Relaxed surfaces of MnV2O7 (Cc)

Miller indices refer to the conventional cell with roughly a = 16.5 Å, b = 16.4 Å, c = 8.2 Å, beta = 90.2°. A slab's termination, or an adsorbate's site, needn't be the most stable one. Unless it was free, the lattice is the bulk crystal's, which may come from another functional.

A (010) slab (8 Mn, 56 O and 16 V atoms), relaxed in r2SCAN+U with the first 40 atoms held:
80
Lattice="8.2076 0 0 0.0493 16.5018 0 0 0 24.0293" pbc="T T F"
O 0.048 4.075 8.742
Mn 0.002 0.001 8.797
Mn 3.867 12.183 8.787
O 3.844 8.312 9.025
O 6.666 1.01 9.139
O 5.401 13.182 9.073
O 4.296 2.367 9.204
O 5.632 4.786 9.337
O 6.584 9.049 9.296
O 7.401 14.959 9.349
V 5.005 0.857 9.441
V 6.98 13.353 9.641
O 7.687 6.627 9.701
V 7.216 5.013 9.822
V 5.029 9.244 9.921
O 4.557 10.868 9.913
O 0.95 8.753 9.993
O 3.147 4.508 10.087
O 3.019 13.005 10.242
O 0.631 0.295 10.532
O 4.734 0.295 10.997
O 7.123 13.005 11.287
O 7.251 4.508 11.443
O 5.054 8.753 11.536
V 0.925 9.244 11.608
O 0.453 10.868 11.616
V 3.112 5.013 11.707
O 3.583 6.627 11.828
V 2.876 13.353 11.888
V 0.901 0.857 12.088
O 1.528 4.786 12.193
O 2.48 9.049 12.233
O 3.298 14.959 12.18
O 0.193 2.367 12.325
O 2.562 1.01 12.39
O 7.948 8.312 12.504
O 1.297 13.182 12.456
Mn 4.106 0.001 12.732
Mn 7.971 12.183 12.742
O 4.152 4.075 12.787
O 0.413 3.411 6.1
O 2.973 15.599 6.062
O 0.839 11.829 6.279
O 3.402 7.961 6.352
V 0.935 3.075 7.545
O 0.186 9.558 7.546
O 2.654 3.472 7.597
O 3.404 13.423 7.566
V 3.025 15.168 7.572
O 3.835 5.723 7.734
V 3.059 7.297 7.735
V 0.851 11.193 7.715
O 0.609 1.363 7.809
O 1.299 7.216 7.928
O 2.495 11.093 8.32
O 1.477 15.472 8.311
O 4.306 16.193 8.375
Mn 3.973 4.144 8.594
Mn 8.178 8.181 8.672
O 8.023 12.26 8.779
O 3.919 12.259 12.75
Mn 8.077 4.143 12.934
Mn 4.074 8.182 12.857
O 6.598 11.094 13.209
O 5.582 15.474 13.217
O 0.202 16.194 13.155
O 5.403 7.216 13.599
O 4.708 1.363 13.724
O 7.94 5.723 13.795
V 7.163 7.296 13.794
V 4.954 11.193 13.814
O 6.756 3.471 13.931
V 5.038 3.075 13.985
O 4.292 9.557 13.984
O 7.508 13.424 13.963
V 7.129 15.169 13.957
O 7.504 7.96 15.177
O 4.941 11.829 15.249
O 4.517 3.413 15.43
O 7.076 15.599 15.468

A (010) slab with H2O added as an adsorbate (2 H, 8 Mn, 57 O and 16 V atoms), relaxed in r2SCAN+U with the first 23 atoms held:
83
Lattice="8.2076 0 0 0.0493 16.5018 0 0 0 24.0293" pbc="T T F"
O 0.413 3.411 6.1
O 2.973 15.599 6.061
O 0.839 11.829 6.279
O 3.402 7.961 6.351
V 0.935 3.075 7.545
O 0.186 9.558 7.546
O 2.654 3.472 7.597
O 3.404 13.423 7.566
V 3.025 15.168 7.572
O 3.835 5.723 7.734
V 3.059 7.297 7.735
V 0.851 11.193 7.715
O 0.609 1.363 7.809
O 1.299 7.216 7.928
O 2.495 11.093 8.32
O 1.477 15.472 8.311
O 4.306 16.193 8.375
Mn 3.973 4.144 8.594
O 0.048 4.075 8.742
Mn 8.178 8.181 8.671
Mn 0.002 0.001 8.797
Mn 3.867 12.183 8.787
O 8.023 12.26 8.779
O 6.625 0.978 8.867
O 6.46 8.812 9.028
O 3.747 8.231 9.117
O 5.448 13.116 9.067
O 4.34 2.373 9.182
O 7.337 14.964 9.235
O 5.624 4.677 9.294
V 5.031 0.861 9.378
O 7.597 6.587 9.563
V 7.007 13.355 9.614
O 4.679 10.763 9.698
V 7.207 4.982 9.77
V 5.026 9.124 9.851
O 2.921 4.553 9.981
O 0.859 8.879 10.043
O 2.994 12.917 10.161
O 0.535 0.417 10.438
O 5.071 0.37 11.044
O 7.131 13.097 11.325
O 7.364 4.54 11.444
O 5.184 8.722 11.516
V 3.163 4.879 11.664
V 1.045 9.151 11.744
O 3.712 6.442 11.887
V 2.976 13.23 11.861
V 1.006 0.775 12.052
O 0.701 10.771 12.067
O 2.681 0.712 12.2
O 2.619 8.824 12.231
O 3.603 14.766 12.154
O 4.37 3.775 12.274
O 1.379 13.232 12.393
O 0.504 2.325 12.462
O 1.71 4.634 12.464
O 8.175 8.127 12.605
Mn 4.385 16.417 12.586
O 3.872 12.009 12.684
Mn 7.972 12.298 12.678
Mn 8.17 4.066 12.942
Mn 4.207 8.013 12.876
O 6.599 11.186 13.075
O 0.357 16.124 13.135
O 5.788 15.477 13.203
O 5.639 7.054 13.489
O 4.693 1.288 13.689
V 5.053 3.007 13.738
O 6.768 3.331 13.789
V 5.01 11.086 13.769
V 7.327 7.144 13.878
O 8.049 5.548 13.951
O 4.484 9.415 14.002
O 7.611 13.431 14.009
V 7.284 15.173 14.008
O 3.132 7.224 14.433
H 3.549 6.404 14.743
O 4.357 3.655 15.007
H 3.238 7.871 15.148
O 4.984 11.781 15.181
O 7.552 7.841 15.277
O 7.227 15.647 15.507

A (010) slab with H2O added as an adsorbate (2 H, 8 Mn, 57 O and 16 V atoms), relaxed in r2SCAN+U with the first 23 atoms held:
83
Lattice="8.2076 0 0 0.0493 16.5018 0 0 0 24.0293" pbc="T T F"
O 0.413 3.411 6.1
O 2.973 15.599 6.061
O 0.839 11.829 6.279
O 3.402 7.961 6.351
V 0.935 3.075 7.545
O 0.186 9.558 7.546
O 2.654 3.472 7.597
O 3.404 13.423 7.566
V 3.025 15.168 7.572
O 3.835 5.723 7.734
V 3.059 7.297 7.735
V 0.851 11.193 7.715
O 0.609 1.363 7.809
O 1.299 7.216 7.928
O 2.495 11.093 8.32
O 1.477 15.472 8.311
O 4.306 16.193 8.375
Mn 3.973 4.144 8.594
O 0.048 4.075 8.742
Mn 8.178 8.181 8.671
Mn 0.002 0.001 8.797
Mn 3.867 12.183 8.787
O 8.023 12.26 8.779
O 6.633 0.97 8.971
O 6.433 8.798 8.96
O 5.448 13.12 9.037
O 3.72 8.255 9.116
O 4.329 2.375 9.169
O 5.629 4.669 9.321
O 7.351 14.959 9.278
V 5.006 0.863 9.392
O 7.603 6.593 9.58
V 6.999 13.347 9.616
O 4.693 10.763 9.703
V 7.217 4.975 9.812
V 5.028 9.122 9.808
O 2.92 4.62 9.96
O 0.822 8.932 10.036
O 3 12.9 10.175
O 0.691 0.372 10.396
O 4.903 0.366 11.043
O 7.073 13.043 11.321
O 7.402 4.564 11.48
O 5.25 8.663 11.47
V 3.158 4.829 11.661
V 1.016 9.137 11.744
V 2.906 13.264 11.862
O 3.645 6.387 12.044
V 0.907 0.771 12.055
O 4.402 3.689 12.125
O 0.693 10.749 12.118
O 3.384 14.861 12.105
O 2.588 8.745 12.206
O 2.561 0.829 12.442
O 0.19 2.253 12.354
O 1.712 4.447 12.406
O 1.308 13.201 12.377
O 8.098 8.138 12.564
Mn 4.267 16.428 12.604
O 3.861 12.134 12.747
Mn 7.918 12.264 12.683
Mn 4.248 8.042 12.793
Mn 8.177 4.015 13.045
O 0.186 16.066 13.031
O 6.543 11.151 13.081
O 5.608 15.362 13.163
O 4.831 1.275 13.619
O 5.563 7.101 13.58
V 4.983 3.014 13.668
V 4.958 11.1 13.784
O 6.63 3.528 13.895
O 8.099 5.623 13.901
V 7.295 7.166 13.872
O 4.395 9.428 13.918
V 7.139 15.137 13.946
O 7.528 13.408 13.997
O 0.987 3.333 14.695
H 1.956 3.484 14.661
O 4.001 3.572 14.807
O 4.963 11.721 15.229
O 7.586 7.866 15.254
O 7.096 15.657 15.432
H 0.659 3.823 15.46

A (010) slab with NH3 added as an adsorbate (3 H, 8 Mn, 1 N, 56 O and 16 V atoms), relaxed in r2SCAN+U with the first 23 atoms held:
84
Lattice="8.2076 0 0 0.0493 16.5018 0 0 0 24.0293" pbc="T T F"
O 0.413 3.411 6.1
O 2.973 15.599 6.061
O 0.839 11.829 6.279
O 3.402 7.961 6.351
V 0.935 3.075 7.545
O 0.186 9.558 7.546
O 2.654 3.472 7.597
O 3.404 13.423 7.566
V 3.025 15.168 7.572
O 3.835 5.723 7.734
V 3.059 7.297 7.735
V 0.851 11.193 7.715
O 0.609 1.363 7.809
O 1.299 7.216 7.928
O 2.495 11.093 8.32
O 1.477 15.472 8.311
O 4.306 16.193 8.375
Mn 3.973 4.144 8.594
O 0.048 4.075 8.742
Mn 8.178 8.181 8.671
Mn 0.002 0.001 8.797
Mn 3.867 12.183 8.787
O 8.023 12.26 8.779
O 6.633 0.973 8.934
O 6.432 8.803 8.957
O 3.721 8.252 9.12
O 5.444 13.125 9.068
O 4.329 2.371 9.167
O 5.62 4.667 9.319
O 7.355 14.959 9.288
V 5.016 0.865 9.382
O 7.601 6.603 9.579
V 7.005 13.346 9.626
O 4.694 10.765 9.694
V 7.214 4.98 9.807
V 5.029 9.124 9.806
O 2.927 4.594 9.977
O 0.818 8.935 10.039
O 2.981 12.891 10.17
O 0.666 0.395 10.4
O 4.961 0.383 11.043
O 7.106 13.044 11.333
O 7.418 4.552 11.452
O 5.256 8.688 11.475
V 3.165 4.856 11.672
V 1.014 9.155 11.744
V 2.93 13.262 11.856
V 0.951 0.776 12.05
O 3.688 6.413 12.007
O 0.715 10.777 12.1
O 3.442 14.851 12.084
O 4.368 3.704 12.204
O 2.579 8.748 12.212
O 2.609 0.81 12.401
O 0.289 2.271 12.411
O 1.716 4.536 12.439
O 1.342 13.219 12.41
O 8.082 8.187 12.582
Mn 4.315 16.421 12.589
O 3.9 12.131 12.723
Mn 7.949 12.278 12.703
Mn 4.248 8.065 12.792
Mn 8.201 4.035 13.069
O 6.583 11.162 13.118
O 5.679 15.365 13.123
O 0.249 16.085 13.058
O 5.545 7.136 13.611
O 4.827 1.245 13.656
V 5.009 2.989 13.706
V 4.98 11.116 13.789
O 6.66 3.475 13.876
O 8.05 5.655 13.889
V 7.281 7.207 13.885
O 4.391 9.457 13.917
V 7.182 15.153 13.949
O 7.563 13.427 14.02
H 1.941 3.328 14.671
N 0.93 3.423 14.779
O 4.129 3.523 14.926
H 0.536 2.54 15.088
O 4.953 11.749 15.23
O 7.584 7.887 15.277
O 7.109 15.71 15.423
H 0.74 4.135 15.478

A (010) slab with NH3 added as an adsorbate (3 H, 8 Mn, 1 N, 56 O and 16 V atoms), relaxed in r2SCAN+U with the first 23 atoms held:
84
Lattice="8.2076 0 0 0.0493 16.5018 0 0 0 24.0293" pbc="T T F"
O 0.413 3.411 6.1
O 2.973 15.599 6.061
O 0.839 11.829 6.279
O 3.402 7.961 6.351
V 0.935 3.075 7.545
O 0.186 9.558 7.546
O 2.654 3.472 7.597
O 3.404 13.423 7.566
V 3.025 15.168 7.572
O 3.835 5.723 7.734
V 3.059 7.297 7.735
V 0.851 11.193 7.715
O 0.609 1.363 7.809
O 1.299 7.216 7.928
O 2.495 11.093 8.32
O 1.477 15.472 8.311
O 4.306 16.193 8.375
Mn 3.973 4.144 8.594
O 0.048 4.075 8.742
Mn 8.178 8.181 8.671
Mn 0.002 0.001 8.797
Mn 3.867 12.183 8.787
O 8.023 12.26 8.779
O 6.627 0.962 8.894
O 3.808 8.223 9.101
O 5.445 13.108 9.113
O 4.347 2.387 9.155
O 5.641 4.68 9.223
O 6.521 8.88 9.159
V 5.019 0.868 9.369
O 7.388 14.963 9.364
O 7.584 6.591 9.557
O 4.654 10.759 9.714
V 7.02 13.332 9.686
V 7.196 4.98 9.756
V 5.028 9.144 9.875
O 3.02 4.599 10.042
O 1.022 8.777 9.972
O 2.97 12.883 10.174
O 0.641 0.531 10.375
O 4.96 0.41 11.03
O 7.164 12.974 11.348
O 7.236 4.525 11.44
O 5.11 8.77 11.573
V 3.1 4.909 11.75
V 0.943 9.112 11.659
O 0.505 10.718 11.809
V 2.932 13.253 11.859
V 0.945 0.83 12.041
O 3.563 6.493 12.073
O 3.403 14.851 12.102
O 2.608 0.83 12.34
O 1.584 4.614 12.396
O 7.937 8.113 12.378
O 2.441 8.83 12.397
O 0.325 2.332 12.489
O 4.247 3.83 12.48
O 1.371 13.125 12.461
Mn 4.3 16.432 12.571
O 3.897 12.115 12.735
Mn 7.998 12.171 12.83
Mn 8.056 4.099 12.947
Mn 4.134 8.118 12.888
O 0.256 16.084 12.979
O 5.671 15.376 13.051
O 6.542 11.114 13.176
O 5.485 7.192 13.646
O 4.779 1.234 13.677
V 7.231 7.249 13.8
V 4.954 11.131 13.841
V 5.016 2.965 13.859
O 6.705 3.44 13.911
O 7.955 5.667 13.868
V 7.174 15.173 13.887
O 4.3 9.498 14.033
O 7.52 13.456 14.023
H 1.692 11.042 14.198
N 0.727 11.28 14.414
H 0.227 10.431 14.685
O 7.666 8.09 15.077
O 4.341 3.394 15.215
H 0.704 11.943 15.183
O 4.922 11.815 15.264
O 7.084 15.759 15.348

A (010) slab with NH3 added as an adsorbate (3 H, 8 Mn, 1 N, 56 O and 16 V atoms), relaxed in r2SCAN+U with the first 23 atoms held:
84
Lattice="8.2076 0 0 0.0493 16.5018 0 0 0 24.0293" pbc="T T F"
O 0.413 3.411 6.1
O 2.973 15.599 6.061
O 0.839 11.829 6.279
O 3.402 7.961 6.351
V 0.935 3.075 7.545
O 0.186 9.558 7.546
O 2.654 3.472 7.597
O 3.404 13.423 7.566
V 3.025 15.168 7.572
O 3.835 5.723 7.734
V 3.059 7.297 7.735
V 0.851 11.193 7.715
O 0.609 1.363 7.809
O 1.299 7.216 7.928
O 2.495 11.093 8.32
O 1.477 15.472 8.311
O 4.306 16.193 8.375
Mn 3.973 4.144 8.594
O 0.048 4.075 8.742
Mn 8.178 8.181 8.671
Mn 0.002 0.001 8.797
Mn 3.867 12.183 8.787
O 8.023 12.26 8.779
O 6.646 0.936 9.025
O 6.46 8.811 9.038
O 5.46 13.119 8.977
O 3.744 8.253 9.113
O 4.357 2.41 9.192
O 5.644 4.71 9.244
O 7.384 14.941 9.316
V 4.987 0.853 9.394
O 7.62 6.589 9.592
V 6.988 13.338 9.613
O 4.698 10.773 9.697
V 7.206 4.981 9.774
V 5.022 9.136 9.835
O 3.013 4.603 10.032
O 0.896 8.866 10.024
O 3.068 12.951 10.195
O 0.692 0.41 10.423
O 4.685 0.193 10.906
O 6.991 12.987 11.32
O 7.257 4.511 11.461
O 5.185 8.744 11.52
V 3.117 4.923 11.735
V 0.972 9.145 11.731
V 2.886 13.242 11.889
O 3.485 6.539 12.018
O 0.532 10.742 12.009
V 0.976 0.814 12.077
O 2.536 8.896 12.305
O 1.265 13.144 12.326
O 3.336 14.81 12.302
O 1.632 4.531 12.412
O 2.63 0.89 12.465
O 0.289 2.295 12.468
O 4.346 3.977 12.478
O 8.051 8.126 12.527
Mn 7.861 12.258 12.68
Mn 4.294 16.391 12.655
Mn 4.181 8.104 12.83
O 3.798 12.068 12.768
O 5.776 15.314 12.843
O 5.278 1.352 13.036
Mn 8.099 4.091 12.962
O 0.323 16.1 13.105
O 6.507 11.174 13.194
O 5.5 7.096 13.541
V 5.15 2.919 13.706
V 7.229 7.187 13.845
V 7.156 15.163 13.835
O 8.044 5.643 13.877
V 4.905 11.112 13.857
O 6.765 3.505 14.026
O 4.388 9.432 14.021
O 7.537 13.449 13.982
N 3.904 16.27 14.639
H 3.128 15.649 14.843
H 3.642 0.71 14.974
O 4.281 2.815 15.039
H 4.747 15.949 15.123
O 7.516 7.906 15.217
O 4.856 11.785 15.282
O 6.795 15.726 15.282

A (010) slab with NH3 added as an adsorbate (3 H, 8 Mn, 1 N, 56 O and 16 V atoms), relaxed in r2SCAN+U with the first 23 atoms held:
84
Lattice="8.2076 0 0 0.0493 16.5018 0 0 0 24.0293" pbc="T T F"
O 0.413 3.411 6.1
O 2.973 15.599 6.061
O 0.839 11.829 6.279
O 3.402 7.961 6.351
V 0.935 3.075 7.545
O 0.186 9.558 7.546
O 2.654 3.472 7.597
O 3.404 13.423 7.566
V 3.025 15.168 7.572
O 3.835 5.723 7.734
V 3.059 7.297 7.735
V 0.851 11.193 7.715
O 0.609 1.363 7.809
O 1.299 7.216 7.928
O 2.495 11.093 8.32
O 1.477 15.472 8.311
O 4.306 16.193 8.375
Mn 3.973 4.144 8.594
O 0.048 4.075 8.742
Mn 8.178 8.181 8.671
Mn 0.002 0.001 8.797
Mn 3.867 12.183 8.787
O 8.023 12.26 8.779
O 6.628 0.975 8.887
O 5.452 13.122 9.042
O 3.763 8.225 9.108
O 6.484 8.828 9.088
O 4.342 2.373 9.176
O 5.623 4.673 9.306
O 7.349 14.965 9.269
V 5.026 0.86 9.379
O 7.595 6.582 9.555
V 7.002 13.351 9.614
O 4.673 10.773 9.705
V 7.208 4.98 9.772
V 5.022 9.13 9.875
O 2.924 4.536 9.99
O 0.905 8.861 10.021
O 3.004 12.934 10.163
O 0.584 0.442 10.42
O 5.027 0.359 11.039
O 7.084 13.07 11.325
O 7.379 4.554 11.453
O 5.105 8.735 11.53
V 3.181 4.862 11.67
V 0.989 9.148 11.724
O 3.682 6.44 11.887
V 2.949 13.239 11.863
O 0.641 10.767 12.021
V 0.99 0.792 12.054
O 3.527 14.795 12.172
O 2.662 0.762 12.269
O 4.415 3.792 12.283
O 2.523 8.792 12.308
O 1.347 13.204 12.376
O 0.439 2.326 12.468
O 1.745 4.598 12.504
O 8.057 8.136 12.522
Mn 4.362 16.418 12.591
O 3.856 12.032 12.694
Mn 7.933 12.286 12.679
Mn 4.126 8.001 12.932
Mn 8.176 4.084 12.954
O 6.574 11.173 13.107
O 0.323 16.112 13.092
O 5.753 15.44 13.173
O 5.581 7.058 13.542
O 4.767 1.29 13.663
V 5.078 3.013 13.751
V 7.277 7.174 13.847
V 4.972 11.083 13.784
O 6.782 3.416 13.857
O 8.101 5.622 13.909
O 4.428 9.424 14.024
O 7.591 13.431 14.007
V 7.254 15.168 13.982
H 2.218 6.656 14.121
N 3.037 7.165 14.449
O 4.337 3.604 15.019
H 3.639 6.518 14.953
H 2.743 7.902 15.082
O 7.587 7.912 15.212
O 4.944 11.783 15.194
O 7.197 15.668 15.473

A (010) slab (8 Mn, 56 O and 16 V atoms), relaxed in r2SCAN+U with the first 23 atoms held:
80
Lattice="8.2076 0 0 0.0493 16.5018 0 0 0 24.0293" pbc="T T F"
O 0.413 3.411 6.1
O 2.973 15.599 6.061
O 0.839 11.829 6.279
O 3.402 7.961 6.351
V 0.935 3.075 7.545
O 0.186 9.558 7.546
O 2.654 3.472 7.597
O 3.404 13.423 7.566
V 3.025 15.168 7.572
O 3.835 5.723 7.734
V 3.059 7.297 7.735
V 0.851 11.193 7.715
O 0.609 1.363 7.809
O 1.299 7.216 7.928
O 2.495 11.093 8.32
O 1.477 15.472 8.311
O 4.306 16.193 8.375
Mn 3.973 4.144 8.594
O 0.048 4.075 8.742
Mn 8.178 8.181 8.671
Mn 0.002 0.001 8.797
Mn 3.867 12.183 8.787
O 8.023 12.26 8.779
O 6.631 0.965 8.893
O 6.424 8.772 8.941
O 3.713 8.249 9.123
O 5.446 13.125 9.066
O 4.356 2.385 9.158
O 5.638 4.698 9.245
O 7.362 14.957 9.3
V 5.025 0.866 9.375
O 7.619 6.593 9.595
V 7.006 13.344 9.632
O 4.705 10.756 9.681
V 7.205 4.984 9.768
V 5.03 9.116 9.803
O 2.992 4.569 10.025
O 0.798 8.924 10.054
O 2.987 12.883 10.169
O 0.621 0.435 10.403
O 5 0.404 11.038
O 7.107 13.021 11.332
O 7.274 4.507 11.44
O 5.268 8.68 11.469
V 3.132 4.857 11.734
V 1.026 9.124 11.762
V 2.939 13.237 11.861
O 3.665 6.416 12.036
V 0.986 0.78 12.051
O 0.699 10.732 12.139
O 3.484 14.809 12.104
O 2.612 8.767 12.192
O 2.653 0.776 12.304
O 0.403 2.302 12.448
O 4.265 3.736 12.425
O 1.62 4.611 12.406
O 1.344 13.197 12.393
O 8.149 8.095 12.613
Mn 4.347 16.403 12.58
O 3.888 12.086 12.723
Mn 7.95 12.265 12.71
Mn 4.265 8.063 12.798
Mn 8.097 4.05 12.94
O 6.577 11.159 13.129
O 5.749 15.38 13.069
O 0.31 16.089 13.07
O 5.573 7.123 13.589
O 4.76 1.186 13.724
V 5.034 2.923 13.834
O 6.735 3.332 13.845
V 4.979 11.102 13.804
O 7.996 5.544 13.932
V 7.297 7.146 13.907
O 4.409 9.433 13.937
V 7.223 15.155 13.941
O 7.58 13.419 14.017
O 4.381 3.423 15.175
O 4.946 11.744 15.238
O 7.595 7.815 15.3
O 7.106 15.691 15.415
